Relaxed surfaces of Sr4Sb2Te (I-42d)

Miller indices refer to the conventional cell with roughly a = 9.9 Å, c = 9.9 Å. A slab's termination, or an adsorbate's site, needn't be the most stable one. Unless it was free, the lattice is the bulk crystal's, which may come from another functional.

A (100) slab (12 Sb, 24 Sr and 6 Te atoms), relaxed in r2SCAN+rVV10 with the first 19 atoms held:
42
Lattice="9.9504 0 0 0 9.9325 0 0 0 30.3255" pbc="T T F"
Te 4.975 4.966 11.941
Te 0 7.449 11.941
Sr 8.197 4.388 12.675
Sr 6.729 8.028 12.675
Sb 7.463 1.242 13.246
Sr 0.734 0.579 13.694
Sr 4.241 1.905 13.694
Sb 1.305 3.725 14.428
Sb 3.67 8.691 14.428
Sr 4.241 5.545 15.162
Sr 0.734 6.871 15.162
Sb 7.463 6.208 15.611
Sr 8.197 3.062 16.182
Sr 6.729 9.354 16.182
Te 0 0 16.916
Te 4.975 2.483 16.916
Sr 1.754 3.062 17.65
Sr 3.222 9.354 17.65
Sb 2.488 6.208 18.221
Sr 3.747 9.342 7.904
Sb 2.593 6.44 8.332
Sr 5.667 5.676 8.845
Sr 9.405 6.745 8.775
Sb 6.674 8.757 9.232
Sb 8.426 3.76 9.388
Sr 9.336 0.69 10.145
Sr 5.874 1.879 10.353
Sb 2.658 1.118 10.56
Sr 1.765 4.229 10.806
Sr 3.13 7.903 11.307
Sr 5.636 5.538 18.625
Sr 9.29 6.879 18.626
Sb 8.482 3.748 19.624
Sb 6.445 8.669 19.624
Sr 9.374 0.473 20.246
Sr 5.553 2.011 20.244
Sb 2.488 1.242 20.393
Sr 1.552 4.384 21.133
Sr 3.423 8.033 21.133
Te 4.625 4.945 21.909
Sr 7.463 6.208 21.864
Te 0.35 7.473 21.912

A (100) slab (12 Sb, 24 Sr and 6 Te atoms), relaxed in r2SCAN+rVV10:
42
Lattice="9.9504 0 0 0 9.9325 0 0 0 30.3255" pbc="T T F"
Te 4.658 2.609 7.719
Sr 1.661 3.41 8.484
Sr 3.804 9.492 8.462
Sb 2.42 6.527 9.085
Sr 5.495 5.466 9.321
Sr 9.25 6.825 9.661
Sb 8.607 3.739 10.097
Sb 6.49 8.626 10.097
Sr 5.719 1.936 10.784
Sr 9.161 0.648 11.037
Sb 2.441 1.273 11.27
Sr 3.188 8.088 11.93
Sr 1.775 4.449 11.995
Te 4.973 4.977 12.662
Te 0 7.47 12.777
Sr 8.18 4.386 13.382
Sr 6.713 8.018 13.4
Sb 7.46 1.246 13.966
Sr 0.751 0.582 14.419
Sr 4.258 1.913 14.401
Sb 1.311 3.725 15.163
Sb 3.687 8.691 15.163
Sr 4.258 5.536 15.925
Sr 0.751 6.868 15.907
Sb 7.46 6.204 16.359
Sr 8.18 3.063 16.943
Sr 6.713 9.364 16.925
Te 0 9.912 17.549
Te 4.973 2.473 17.664
Sr 1.775 3 18.331
Sr 3.188 9.294 18.396
Sb 2.441 6.177 19.055
Sr 9.161 6.801 19.289
Sr 5.719 5.513 19.542
Sb 8.607 3.71 20.228
Sb 6.49 8.756 20.229
Sr 9.25 0.624 20.665
Sr 5.495 1.984 21.004
Sb 2.42 0.923 21.24
Sr 1.661 4.04 21.841
Sr 3.804 7.889 21.864
Te 4.658 4.841 22.607

A (100) slab (12 Sb, 24 Sr and 6 Te atoms), relaxed in r2SCAN+rVV10 with the first 17 atoms held:
42
Lattice="9.9504 0 0 0 9.9325 0 0 0 29.8769" pbc="T T F"
Sb 2.488 6.208 12.227
Sr 5.71 5.545 12.675
Sr 9.216 6.871 12.675
Sb 8.645 3.725 13.409
Sb 6.28 8.691 13.409
Sr 9.216 0.579 14.143
Sr 5.71 1.905 14.143
Sb 2.488 1.242 14.592
Sr 1.754 4.388 15.162
Sr 3.222 8.028 15.162
Te 4.975 4.966 15.897
Te 0 7.449 15.897
Sr 8.197 4.388 16.631
Sr 6.729 8.028 16.631
Sb 7.463 1.242 17.202
Sr 0.734 0.579 17.65
Sr 4.241 1.905 17.65
Sr 0.699 0.648 7.868
Sr 4.276 1.835 7.868
Sb 1.608 3.642 8.341
Sb 3.367 8.773 8.341
Sr 4.266 5.715 9.192
Sr 0.709 6.7 9.192
Sb 7.463 6.208 9.662
Sr 8.277 3.206 10.21
Sr 6.649 9.21 10.21
Te 9.81 0.066 10.873
Te 5.116 2.417 10.873
Sr 1.824 3.049 11.676
Sr 3.151 9.367 11.676
Sb 1.331 3.738 18.324
Sb 3.644 8.678 18.324
Sr 4.314 5.594 19.311
Sr 0.662 6.822 19.311
Sb 7.463 6.208 19.37
Sr 8.095 3.106 20.095
Sr 6.831 9.309 20.095
Te 9.896 0.445 21.007
Te 5.029 2.038 21.007
Sr 2.018 3.166 21.448
Sr 2.957 9.25 21.448
Sb 2.488 6.208 22.019

A (112) slab (12 Sb, 24 Sr and 6 Te atoms), relaxed in r2SCAN+rVV10 with the first 18 atoms held:
42
Lattice="8.6121 0 0 0 14.0719 0 0 0 27.2255" pbc="T T F"
Sr 6.946 1.759 11.411
Sr 2.64 8.795 11.411
Sr 1.124 4.239 11.757
Sr 5.43 6.315 11.757
Sr 3.817 12.313 12.242
Sr 8.123 12.313 12.242
Sb 1.496 0.836 12.831
Sb 5.802 9.718 12.831
Sr 3.998 2.797 13.786
Sb 7.168 4.354 13.796
Sb 2.862 6.2 13.796
Sr 8.304 7.757 13.786
Te 5.769 0 14.328
Te 1.463 10.554 14.328
Sr 8.388 1.759 15.468
Sr 4.082 8.795 15.468
Sr 6.872 11.275 15.815
Sr 2.566 13.351 15.815
Sr 3.78 10.861 7.942
Sr 8.086 13.765 7.942
Sr 6.665 5.142 8.404
Sr 2.359 5.412 8.404
Sb 0.275 2.783 8.56
Sb 4.581 7.771 8.56
Sb 1.268 11.582 9.588
Sb 5.574 13.044 9.588
Sr 2.686 0.834 9.774
Sr 6.992 9.72 9.774
Te 4.387 3.591 10.202
Te 0.081 6.963 10.202
Sr 5.292 5.213 16.651
Sr 0.986 5.341 16.651
Sb 3.053 2.546 16.858
Sb 7.359 8.008 16.858
Sb 4.255 11.509 17.806
Sb 8.561 13.116 17.806
Sr 5.61 0.536 17.911
Sr 1.304 10.018 17.911
Te 7.371 3.364 18.341
Te 3.065 7.19 18.341
Sr 1.188 1.56 19.18
Sr 5.494 8.994 19.18

A (211) slab (12 Sb, 24 Sr and 6 Te atoms), relaxed in r2SCAN+rVV10 with the first 16 atoms held:
42
Lattice="8.6121 0 0 -0.0207 14.0593 0 0 0 27.5255" pbc="T T F"
Sr 1.771 5.174 11.704
Sr 5.993 7.149 11.761
Sr 3.373 13.142 12.36
Sr 7.679 13.142 12.36
Te 1.442 1.769 12.839
Sb 5.771 10.513 12.814
Sr 3.203 8.69 13.734
Sr 7.435 3.636 13.791
Sb 4.273 5.328 13.879
Te 0 7.042 13.854
Sb 5.716 0.892 14.312
Sb 1.465 11.436 14.412
Sr 3.213 2.7 15.532
Sr 7.509 9.73 15.532
Sr 0.265 0.124 15.822
Sr 4.634 12.207 15.765
Sr 3.387 0.467 7.994
Sr 4.836 5.883 8.526
Sr 0.564 6.193 8.464
Sb 2.634 3.525 8.641
Te 6.9 8.495 8.636
Sr 0.124 1.67 9.715
Sr 4.541 10.59 9.708
Sb 1.519 12.59 9.698
Te 5.798 13.959 9.849
Sb 2.84 7.843 10.27
Sb 7.2 4.441 10.426
Sr 0.312 9.819 10.995
Sr 4.621 2.66 11.358
Sr 6.158 6.24 16.322
Sr 2 6.21 16.716
Te 4.154 8.938 16.937
Sb 0.012 3.434 17.061
Sr 5.971 1.415 17.758
Sr 1.493 10.859 17.824
Te 2.934 13.935 17.934
Sb 7.192 12.397 17.977
Sb 8.41 7.945 18.443
Sb 4.413 4.355 18.521
Sr 2.055 2.481 19.311
Sr 6.073 9.831 19.298
Sr 7.34 5.162 19.534

A (001) slab (24 Sb, 48 Sr and 12 Te atoms), relaxed in r2SCAN+rVV10 with the first 38 atoms held:
84
Lattice="9.9504 0 0 0 19.9007 0 0 0 30.2987" pbc="T T F"
Sr 8.197 4.241 12.088
Sr 1.754 5.71 12.088
Sr 8.197 14.191 12.088
Sr 1.754 15.66 12.088
Te 4.975 4.975 12.666
Te 4.975 14.926 12.666
Sr 4.241 1.754 13.245
Sr 5.71 8.197 13.245
Sr 4.241 11.704 13.245
Sr 5.71 18.147 13.245
Sb 7.463 1.305 13.908
Sb 2.488 8.645 13.908
Sb 7.463 11.255 13.908
Sb 2.488 18.596 13.908
Sr 0.734 1.754 14.571
Sr 9.216 8.197 14.571
Sr 0.734 11.704 14.571
Sr 9.216 18.147 14.571
Te 0 4.975 15.149
Te 0 14.926 15.149
Sr 6.729 4.241 15.728
Sr 3.222 5.71 15.728
Sr 6.729 14.191 15.728
Sr 3.222 15.66 15.728
Sb 3.67 2.488 16.391
Sb 6.28 7.463 16.391
Sb 3.67 12.438 16.391
Sb 6.28 17.413 16.391
Sr 6.729 0.734 17.054
Sr 3.222 9.216 17.054
Sr 6.729 10.685 17.054
Sr 3.222 19.166 17.054
Te 0 0 17.632
Te 0 9.95 17.632
Sr 0.734 3.222 18.211
Sr 9.216 6.729 18.211
Sr 0.734 13.172 18.211
Sr 9.216 16.679 18.211
Te 0.01 0.007 7.88
Sr 0.475 3.059 8.394
Sr 9.473 16.848 8.389
Sr 9.333 6.583 8.462
Sr 0.615 13.321 8.454
Sb 2.471 6.001 8.836
Sb 7.476 13.897 8.833
Sb 7.369 4.038 8.867
Sb 2.577 15.866 8.864
Sr 4.289 3.18 9.646
Sr 5.562 6.734 9.693
Sr 4.384 13.169 9.702
Sr 5.658 16.713 9.661
Te 4.973 0.007 10.322
Te 4.979 9.942 10.29
Sr 8.128 0.689 10.583
Sr 1.819 19.209 10.595
Sr 1.889 9.121 10.751
Sr 8.069 10.776 10.758
Sb 8.684 7.597 11.374
Sb 1.269 12.286 11.358
Sb 1.303 2.503 11.467
Sb 8.644 17.412 11.455
Sb 7.435 13.6 18.823
Sb 2.512 16.235 18.827
Sb 7.354 3.722 18.936
Sb 2.596 6.24 18.932
Sr 4.176 3.073 19.526
Sr 5.777 6.874 19.531
Sr 4.263 13.127 19.726
Sr 5.683 16.728 19.717
Te 5.018 0.021 20.008
Te 4.932 9.93 19.994
Sr 8.23 0.54 20.606
Sr 1.721 9.408 20.613
Sr 8.115 10.67 20.646
Sr 1.83 19.182 20.633
Sb 1.066 2.511 21.458
Sb 8.884 7.443 21.457
Sb 0.87 12.374 21.457
Sb 9.082 17.474 21.459
Sr 8.287 4.327 21.855
Sr 1.663 5.622 21.851
Sr 8.079 14.458 21.905
Sr 1.871 15.395 21.911
Te 4.977 14.923 22.41
